Relaxed structures: Fd-3m ScNi2(100) on P-3m1 La2O3(0001)

3 cells of ScNi2(100) on 5 of La2O3(0001), with [001] along [1-100]; the film is strained by −0.6% and −4.3% in the plane and +2.8% along its normal. The learned potential PET-MAD placed the film on the substrate, for up to three pairs of terminations. DFT then relaxed up to 6 Å on each side of the interface, with the rest of the substrate held and the rest of the film rigid, and the same atoms of each slab alone.

The interface (30 La, 42 Ni, 45 O and 21 Sc atoms), relaxed in r2SCAN+rVV10:
138
Lattice="0 6.7967 0 -9.8102 -3.3984 0 0 0 43.2" pbc="T T F"
O -5.888 -1.136 6.873
O -7.849 2.262 6.873
O -3.925 2.262 6.873
O -0.001 2.262 6.873
O -1.963 5.66 6.873
La -7.851 -2.271 7.502
La -5.889 1.127 7.502
La -1.965 1.127 7.502
La -3.927 4.525 7.502
La -0.003 4.525 7.502
O -9.808 -3.392 9.036
O -7.846 0.007 9.036
O -3.921 0.007 9.036
O -5.883 3.405 9.036
O -1.959 3.405 9.036
La -5.889 -1.135 10.531
La -7.851 2.263 10.531
La -3.927 2.263 10.531
La -0.003 2.263 10.531
La -1.965 5.662 10.531
O -7.846 -2.265 11.204
O -9.808 1.134 11.204
O -5.884 1.134 11.204
O -1.96 1.134 11.204
O -3.922 4.532 11.204
O -5.886 -1.133 12.97
O -7.848 2.266 12.97
O -3.924 2.266 12.97
O 0 2.266 12.97
O -1.962 5.664 12.97
La -7.848 -2.266 13.628
La -5.886 1.133 13.628
La -1.962 1.133 13.628
La -3.924 4.531 13.628
La 0 4.531 13.628
O -7.848 0 15.118
O -3.924 0 15.118
O 0 0 15.118
O -5.886 3.398 15.118
O -1.962 3.398 15.118
La -5.886 -1.133 16.609
La -7.848 2.266 16.609
La -3.924 2.266 16.609
La 0 2.266 16.609
La -1.962 5.664 16.609
O -7.848 -2.266 17.267
O -5.886 1.133 17.267
O -1.962 1.133 17.267
O -3.924 4.531 17.267
O 0 4.531 17.267
O -7.851 2.321 19.031
O -1.964 5.644 19.021
O -5.885 -1.113 19.102
O -3.894 2.244 19.061
O -0.021 2.223 19.068
La -7.862 -2.231 19.724
La -9.785 1.115 19.728
La -1.964 1.068 19.733
La -5.92 1.2 19.71
La -3.91 4.515 19.685
O -7.923 0.147 21.082
O -5.822 3.392 21.138
O -3.788 -0.103 21.246
O -0.083 6.626 21.293
O -1.911 3.42 21.368
La -5.868 -1.083 22.439
La -7.851 2.348 22.713
La -3.933 2.263 22.754
La -1.98 5.587 22.758
La -0.07 2.255 22.892
O -7.817 -2.143 23.017
O -5.932 1.112 23.152
O -2.032 1.031 23.495
O -4.096 4.57 23.61
O -9.452 0.976 23.798
Ni -7.548 -1.72 24.983
Ni -5.997 0.394 25.019
Ni -2.734 3.641 25.133
Ni -0.946 5.16 25.189
Ni -9.286 3.524 25.303
Ni -4.37 1.989 25.465
Sc -4.976 4.635 25.523
Sc -1.969 0.989 25.559
Sc -8.488 0.776 25.677
Ni -9.193 -1.524 26.817
Ni -1.149 3.456 26.843
Ni -7.551 3.557 26.845
Ni -2.618 5.33 26.845
Ni -4.412 0.105 26.861
Ni -6.058 1.782 26.968
Sc -6.768 -0.757 27.593
Sc -0.244 6.106 27.616
Sc -3.535 2.745 27.654
Ni -9.273 0.162 28.546
Ni -2.741 0.179 28.57
Ni -1.048 1.819 28.568
Ni -7.654 1.873 28.617
Ni -5.995 3.54 28.606
Ni -4.31 5.215 28.565
Sc -8.434 -2.386 29.434
Sc -5.177 0.984 29.434
Sc -1.882 4.408 29.43
Ni -5.976 -1.54 30.317
Ni -7.631 0.137 30.311
Ni -1.087 0.139 30.317
Ni -9.271 1.833 30.332
Ni -2.707 1.857 30.317
Ni -4.35 3.547 30.331
Sc -3.536 -0.703 31.183
Sc -6.806 2.695 31.183
Sc -0.266 2.695 31.183
Ni -7.632 -1.554 32.074
Ni -5.982 0.146 32.075
Ni -4.362 1.845 32.074
Ni -9.252 3.544 32.075
Ni -2.712 3.544 32.075
Ni -1.092 5.243 32.074
Sc -8.441 0.996 32.897
Sc -1.901 0.997 32.897
Sc -5.171 4.395 32.897
Ni -9.27 -1.564 33.851
Ni -4.344 0.159 33.853
Ni -6 1.834 33.851
Ni -7.614 3.558 33.853
Ni -1.074 3.557 33.853
Ni -2.73 5.233 33.851
Sc -6.808 -0.705 34.58
Sc -3.537 2.694 34.58
Sc -0.267 6.092 34.58
Ni -9.2 0.144 35.533
Ni -2.659 0.144 35.533
Ni -7.683 1.843 35.53
Ni -1.143 1.843 35.53
Ni -5.929 3.542 35.533
Ni -4.413 5.241 35.53
Sc -8.443 -2.407 36.364
Sc -5.173 0.992 36.364
Sc -1.903 4.39 36.364

The strained slab of Fd-3m ScNi2(100) alone (42 Ni and 21 Sc atoms), relaxed in r2SCAN+rVV10:
63
Lattice="0 6.7967 0 -9.8102 -3.3984 0 0 0 25.6" pbc="T T F"
Ni -7.604 -1.545 7.222
Ni -6.008 0.146 7.221
Ni -4.334 1.853 7.222
Ni -9.278 3.545 7.221
Ni -2.738 3.545 7.221
Ni -1.064 5.252 7.222
Sc -8.442 0.999 7.726
Sc -1.902 0.999 7.726
Sc -5.172 4.397 7.726
Ni -9.256 -1.55 8.853
Ni -4.358 0.149 8.854
Ni -5.986 1.849 8.853
Ni -7.628 3.548 8.854
Ni -1.088 3.548 8.854
Ni -2.716 5.247 8.853
Sc -6.807 -0.7 9.626
Sc -3.537 2.698 9.626
Sc -0.267 6.097 9.626
Ni -9.264 0.146 10.556
Ni -2.724 0.145 10.556
Ni -7.62 1.852 10.555
Ni -1.08 1.852 10.555
Ni -5.994 3.544 10.556
Ni -4.35 5.25 10.555
Sc -8.442 -2.399 11.437
Sc -5.172 0.999 11.437
Sc -1.902 4.398 11.437
Ni -5.989 -1.551 12.303
Ni -7.625 0.151 12.303
Ni -1.085 0.151 12.303
Ni -9.259 1.847 12.303
Ni -2.719 1.847 12.303
Ni -4.355 3.549 12.303
Sc -3.537 -0.7 13.168
Sc -6.807 2.698 13.168
Sc -0.267 2.698 13.168
Ni -7.633 -1.551 14.06
Ni -5.982 0.149 14.061
Ni -4.363 1.848 14.06
Ni -9.252 3.547 14.061
Ni -2.712 3.547 14.061
Ni -1.093 5.246 14.06
Sc -8.442 0.999 14.883
Sc -1.902 0.999 14.883
Sc -5.172 4.398 14.883
Ni -9.271 -1.561 15.837
Ni -4.344 0.162 15.839
Ni -6 1.837 15.837
Ni -7.614 3.56 15.839
Ni -1.074 3.56 15.839
Ni -2.731 5.236 15.837
Sc -6.808 -0.702 16.566
Sc -3.538 2.697 16.566
Sc -0.268 6.095 16.566
Ni -9.2 0.147 17.519
Ni -2.66 0.147 17.519
Ni -7.683 1.845 17.516
Ni -1.143 1.845 17.516
Ni -5.93 3.545 17.519
Ni -4.413 5.244 17.516
Sc -8.444 -2.404 18.35
Sc -5.174 0.995 18.35
Sc -1.904 4.393 18.35

The interface (30 La, 42 Ni, 45 O and 21 Sc atoms), relaxed in r2SCAN+rVV10:
138
Lattice="0 6.7967 0 -9.8102 -3.3984 0 0 0 43.2" pbc="T T F"
O -5.888 -1.136 6.692
O -7.849 2.262 6.692
O -3.925 2.262 6.692
O -0.001 2.262 6.692
O -1.963 5.66 6.692
La -7.851 -2.271 7.32
La -5.889 1.127 7.32
La -1.965 1.127 7.32
La -3.927 4.525 7.32
La -0.003 4.525 7.32
O -9.808 -3.392 8.855
O -7.846 0.007 8.855
O -3.921 0.007 8.855
O -5.883 3.405 8.855
O -1.959 3.405 8.855
La -5.889 -1.135 10.349
La -7.851 2.263 10.349
La -3.927 2.263 10.349
La -0.003 2.263 10.349
La -1.965 5.662 10.349
O -7.846 -2.265 11.022
O -9.808 1.134 11.022
O -5.884 1.134 11.022
O -1.96 1.134 11.022
O -3.922 4.532 11.022
O -5.886 -1.133 12.788
O -7.848 2.266 12.788
O -3.924 2.266 12.788
O 0 2.266 12.788
O -1.962 5.664 12.788
La -7.848 -2.266 13.446
La -5.886 1.133 13.446
La -1.962 1.133 13.446
La -3.924 4.531 13.446
La 0 4.531 13.446
O -7.848 0 14.937
O -3.924 0 14.937
O 0 0 14.937
O -5.886 3.398 14.937
O -1.962 3.398 14.937
La -5.886 -1.133 16.427
La -7.848 2.266 16.427
La -3.924 2.266 16.427
La 0 2.266 16.427
La -1.962 5.664 16.427
O -7.848 -2.266 17.086
O -5.886 1.133 17.086
O -1.962 1.133 17.086
O -3.924 4.531 17.086
O 0 4.531 17.086
O -9.804 -1.169 18.841
O -3.897 2.327 18.848
O -5.878 -1.086 18.886
O -7.901 2.237 18.922
O -1.957 5.612 18.91
La -7.808 -2.264 19.498
La -5.824 1.215 19.536
La -0.029 4.442 19.521
La -1.99 1.107 19.559
La -3.959 4.559 19.578
O -5.935 3.443 20.824
O -3.887 0.208 20.947
O -7.971 -0.127 21.099
O -0.112 -0.019 21.239
O -1.786 3.155 21.168
La -5.868 -1.026 22.421
La -7.912 2.225 22.372
La -9.736 -1.261 22.542
La -3.885 2.317 22.61
O -3.901 4.613 22.684
La -1.857 5.608 22.736
O -5.906 1.232 22.884
O -7.598 -2.409 23.271
O -9.734 1.004 23.351
O -2.244 0.969 23.651
Ni -6.615 1.24 24.681
Ni -4.092 4.728 24.704
Ni -0.851 1.509 24.976
Sc -6.903 4.083 25.159
Sc -9.55 0.686 25.341
Sc -3.132 0.472 25.511
Ni -2.314 4.802 26.326
Ni -7.172 -0.273 26.398
Ni -3.917 3.062 26.358
Ni -0.527 6.441 26.42
Ni -8.917 -1.924 26.473
Ni -5.532 1.335 26.615
Sc -4.837 -1.287 27.176
Sc -7.934 2.239 27.333
Sc -1.475 2.343 27.29
Ni -7.187 -2.044 28.113
Ni -2.251 -0.323 28.088
Ni -0.631 4.765 28.115
Ni -8.757 -0.283 28.18
Ni -3.832 1.391 28.163
Ni -5.474 3.089 28.171
Sc -9.63 -2.853 29.028
Sc -6.301 0.5 29.063
Sc -3.09 3.981 29.052
Ni -3.861 -0.322 29.888
Ni -8.803 1.4 29.907
Ni -2.235 1.373 29.905
Ni -7.149 3.084 29.894
Ni -0.612 3.093 29.897
Ni -5.535 4.794 29.902
Sc -7.967 -1.157 30.783
Sc -4.697 2.241 30.783
Sc -1.427 5.64 30.783
Ni -5.52 -0.307 31.643
Ni -7.144 1.392 31.65
Ni -0.604 1.392 31.65
Ni -8.79 3.092 31.643
Ni -2.25 3.092 31.643
Ni -3.874 4.79 31.65
Sc -9.615 0.532 32.511
Sc -3.075 0.532 32.511
Sc -6.345 3.93 32.511
Ni -8.771 -2.011 33.405
Ni -7.155 -0.298 33.408
Ni -5.501 1.388 33.405
Ni -3.885 3.1 33.408
Ni -2.231 4.786 33.405
Ni -0.614 6.499 33.408
Sc -4.743 -1.182 34.225
Sc -8.013 2.216 34.225
Sc -1.473 2.216 34.225
Ni -7.128 -2.007 35.134
Ni -8.825 -0.309 35.099
Ni -2.284 -0.309 35.099
Ni -3.857 1.392 35.134
Ni -5.555 3.089 35.099
Ni -0.587 4.79 35.134
Sc -9.71 -2.918 36.05
Sc -6.439 0.48 36.05
Sc -3.169 3.878 36.05
Ni -4.153 -0.544 36.496
Ni -7.423 2.855 36.496
Ni -0.882 2.855 36.496

The strained slab of Fd-3m ScNi2(100) alone (42 Ni and 21 Sc atoms), relaxed in r2SCAN+rVV10:
63
Lattice="0 6.7967 0 -9.8102 -3.3984 0 0 0 25.6" pbc="T T F"
Ni -7.403 1.592 7.067
Ni -0.864 1.593 7.068
Ni -4.134 4.99 7.067
Sc -9.731 0.614 7.492
Sc -3.19 0.612 7.493
Sc -6.461 4.012 7.491
Ni -7.119 -0.312 8.428
Ni -3.848 3.086 8.428
Ni -0.579 6.485 8.428
Ni -8.827 -2.015 8.463
Ni -5.557 1.383 8.464
Ni -2.287 4.782 8.463
Sc -4.744 -1.141 9.35
Sc -8.014 2.257 9.35
Sc -1.474 2.258 9.351
Ni -8.775 -0.303 10.142
Ni -2.236 -0.303 10.142
Ni -5.505 3.095 10.142
Ni -7.165 -2.013 10.155
Ni -3.895 1.386 10.155
Ni -0.625 4.785 10.155
Sc -9.618 -2.844 11.087
Sc -6.348 0.554 11.086
Sc -3.078 3.953 11.087
Ni -3.875 -0.313 11.916
Ni -8.798 1.384 11.929
Ni -2.258 1.384 11.929
Ni -7.145 3.085 11.916
Ni -0.605 3.085 11.916
Ni -5.528 4.782 11.929
Sc -7.968 -1.16 12.804
Sc -4.698 2.239 12.804
Sc -1.428 5.637 12.804
Ni -5.52 -0.309 13.664
Ni -7.145 1.389 13.671
Ni -0.605 1.389 13.671
Ni -8.79 3.089 13.664
Ni -2.25 3.089 13.664
Ni -3.875 4.787 13.671
Sc -9.616 0.529 14.532
Sc -3.075 0.529 14.532
Sc -6.346 3.928 14.532
Ni -8.772 -2.013 15.426
Ni -7.155 -0.301 15.429
Ni -5.502 1.385 15.426
Ni -3.885 3.098 15.429
Ni -2.232 4.783 15.426
Ni -0.615 6.496 15.429
Sc -4.744 -1.185 16.246
Sc -8.014 2.214 16.246
Sc -1.474 2.214 16.246
Ni -8.825 -0.312 17.119
Ni -2.285 -0.312 17.119
Ni -5.555 3.087 17.119
Ni -7.128 -2.009 17.155
Ni -3.858 1.389 17.155
Ni -0.588 4.788 17.155
Sc -9.71 -2.921 18.07
Sc -6.44 0.477 18.07
Sc -3.17 3.876 18.07
Ni -4.153 -0.546 18.517
Ni -7.423 2.852 18.517
Ni -0.883 2.852 18.517

The interface (30 La, 42 Ni, 45 O and 21 Sc atoms), relaxed in r2SCAN+rVV10:
138
Lattice="0 6.7967 0 -9.8102 -3.3984 0 0 0 43.2" pbc="T T F"
O -5.888 -1.136 6.782
O -7.849 2.262 6.782
O -3.925 2.262 6.782
O -0.001 2.262 6.782
O -1.963 5.66 6.782
La -7.851 -2.271 7.41
La -5.889 1.127 7.41
La -1.965 1.127 7.41
La -3.927 4.525 7.41
La -0.003 4.525 7.41
O -9.808 -3.392 8.945
O -7.846 0.007 8.945
O -3.921 0.007 8.945
O -5.883 3.405 8.945
O -1.959 3.405 8.945
La -5.889 -1.135 10.439
La -7.851 2.263 10.439
La -3.927 2.263 10.439
La -0.003 2.263 10.439
La -1.965 5.662 10.439
O -7.846 -2.265 11.113
O -9.808 1.134 11.113
O -5.884 1.134 11.113
O -1.96 1.134 11.113
O -3.922 4.532 11.113
O -5.886 -1.133 12.879
O -7.848 2.266 12.879
O -3.924 2.266 12.879
O 0 2.266 12.879
O -1.962 5.664 12.879
La -7.848 -2.266 13.537
La -5.886 1.133 13.537
La -1.962 1.133 13.537
La -3.924 4.531 13.537
La 0 4.531 13.537
O -7.848 0 15.027
O -3.924 0 15.027
O 0 0 15.027
O -5.886 3.398 15.027
O -1.962 3.398 15.027
La -5.886 -1.133 16.518
La -7.848 2.266 16.518
La -3.924 2.266 16.518
La 0 2.266 16.518
La -1.962 5.664 16.518
O -7.848 -2.266 17.176
O -5.886 1.133 17.176
O -1.962 1.133 17.176
O -3.924 4.531 17.176
O 0 4.531 17.176
O -5.955 -1.186 19.012
O -9.716 -1.127 18.951
O -7.921 2.251 18.964
O -3.967 2.393 19.044
O -1.9 5.619 18.972
La -5.936 1.115 19.611
La -1.923 1.149 19.591
La -3.913 4.679 19.599
La -7.875 -2.348 19.718
La -0.003 4.462 19.696
O -3.86 0.231 20.822
O -1.69 3.161 21.192
O -0.294 0.104 21.278
O -6.251 3.054 21.303
O -7.657 -0.011 21.386
La -3.961 2.326 22.11
O -3.984 4.633 22.126
La -2.032 5.704 22.605
La -5.936 -1.225 22.746
La -0.238 2.06 22.944
La -7.638 1.953 23.027
O -7.905 -2.446 23.429
O -2.472 1.092 23.447
O -0.124 4.475 23.398
O -5.35 0.957 23.48
Sc -3.89 0.932 24.967
Sc -7.67 -2.302 25.413
Sc -0.514 4.524 25.372
Ni -4.952 3.745 26.03
Ni -3.272 5.344 25.966
Ni -1.414 0.183 26.137
Ni -8.072 0.228 26.231
Ni -0.129 2.025 26.24
Ni -6.764 2.064 26.159
Sc -5.703 -0.591 26.967
Sc -2.517 2.857 26.975
Sc -9.007 2.806 27.317
Ni -3.265 0.283 27.715
Ni -4.926 1.956 27.698
Ni -1.716 5.315 27.843
Ni -8.221 -1.448 27.946
Ni -9.804 0.292 27.942
Ni -6.5 3.709 27.873
Sc -7.308 1.073 28.802
Sc -0.91 1.161 28.79
Sc -4.115 4.524 28.762
Ni -6.555 -1.433 29.644
Ni -4.898 0.261 29.567
Ni -3.319 1.976 29.573
Ni -1.671 3.674 29.634
Ni -8.17 3.659 29.673
Ni -0.056 5.379 29.673
Sc -9.019 -0.58 30.517
Sc -2.487 -0.583 30.508
Sc -5.731 2.823 30.508
Ni -4.927 -1.428 31.381
Ni -6.562 0.272 31.382
Ni -0.022 0.272 31.382
Ni -8.197 1.971 31.381
Ni -1.657 1.971 31.381
Ni -3.292 3.67 31.382
Sc -7.382 -2.277 32.267
Sc -4.112 1.121 32.267
Sc -0.842 4.519 32.267
Ni -8.193 0.276 33.116
Ni -1.652 0.276 33.116
Ni -6.57 1.965 33.117
Ni -0.03 1.965 33.117
Ni -4.923 3.674 33.116
Ni -3.3 5.364 33.117
Sc -5.745 -0.577 34.038
Sc -9.015 2.821 34.038
Sc -2.475 2.821 34.038
Ni -8.199 -1.423 34.81
Ni -3.29 0.268 34.81
Ni -4.929 1.975 34.81
Ni -6.56 3.667 34.81
Ni -0.02 3.667 34.81
Ni -1.659 5.373 34.81
Sc -7.382 1.121 35.899
Sc -0.842 1.121 35.899
Sc -4.112 4.519 35.899
Ni -6.534 -1.409 36.442
Ni -4.945 0.262 36.446
Ni -9.804 1.989 36.442
Ni -3.264 1.989 36.442
Ni -8.215 3.66 36.446
Ni -1.675 3.66 36.446

The strained slab of Fd-3m ScNi2(100) alone (42 Ni and 21 Sc atoms), relaxed in r2SCAN+rVV10:
63
Lattice="0 6.7967 0 -9.8102 -3.3984 0 0 0 25.6" pbc="T T F"
Sc -7.413 -2.281 7.231
Sc -4.155 1.131 7.23
Sc -0.884 4.527 7.23
Ni -8.173 0.278 8.064
Ni -1.632 0.278 8.063
Ni -6.672 1.975 8.064
Ni -0.133 1.977 8.065
Ni -4.901 3.676 8.063
Ni -3.403 5.374 8.064
Sc -5.788 -0.571 9.022
Sc -9.058 2.826 9.021
Sc -2.516 2.827 9.022
Ni -8.255 -1.44 9.743
Ni -3.319 0.297 9.744
Ni -4.984 1.959 9.745
Ni -6.589 3.695 9.745
Ni -0.049 3.695 9.745
Ni -1.715 5.357 9.745
Sc -7.422 1.128 10.696
Sc -0.882 1.127 10.695
Sc -4.152 4.527 10.694
Ni -6.616 -1.422 11.539
Ni -4.958 0.279 11.539
Ni -3.345 1.977 11.539
Ni -8.228 3.677 11.539
Ni -1.688 3.677 11.539
Ni -0.076 5.375 11.539
Sc -9.057 -0.572 12.417
Sc -2.517 -0.571 12.417
Sc -5.786 2.828 12.417
Ni -4.968 -1.421 13.286
Ni -6.603 0.278 13.287
Ni -0.063 0.278 13.287
Ni -8.238 1.977 13.286
Ni -1.698 1.977 13.286
Ni -3.333 3.677 13.287
Sc -7.423 -2.271 14.171
Sc -4.153 1.128 14.171
Sc -0.883 4.526 14.171
Ni -8.234 0.283 15.021
Ni -1.694 0.283 15.021
Ni -6.611 1.972 15.022
Ni -0.071 1.972 15.022
Ni -4.964 3.681 15.021
Ni -3.341 5.37 15.022
Sc -5.786 -0.571 15.943
Sc -9.056 2.828 15.943
Sc -2.516 2.828 15.943
Ni -8.24 -1.417 16.715
Ni -3.331 0.275 16.715
Ni -4.97 1.982 16.715
Ni -6.601 3.673 16.715
Ni -0.061 3.673 16.715
Ni -1.7 5.38 16.715
Sc -7.423 1.127 17.803
Sc -0.883 1.127 17.803
Sc -4.153 4.526 17.803
Ni -6.575 -1.402 18.347
Ni -3.305 1.996 18.347
Ni -0.035 5.394 18.347
Ni -4.986 0.269 18.351
Ni -8.256 3.667 18.351
Ni -1.716 3.667 18.351
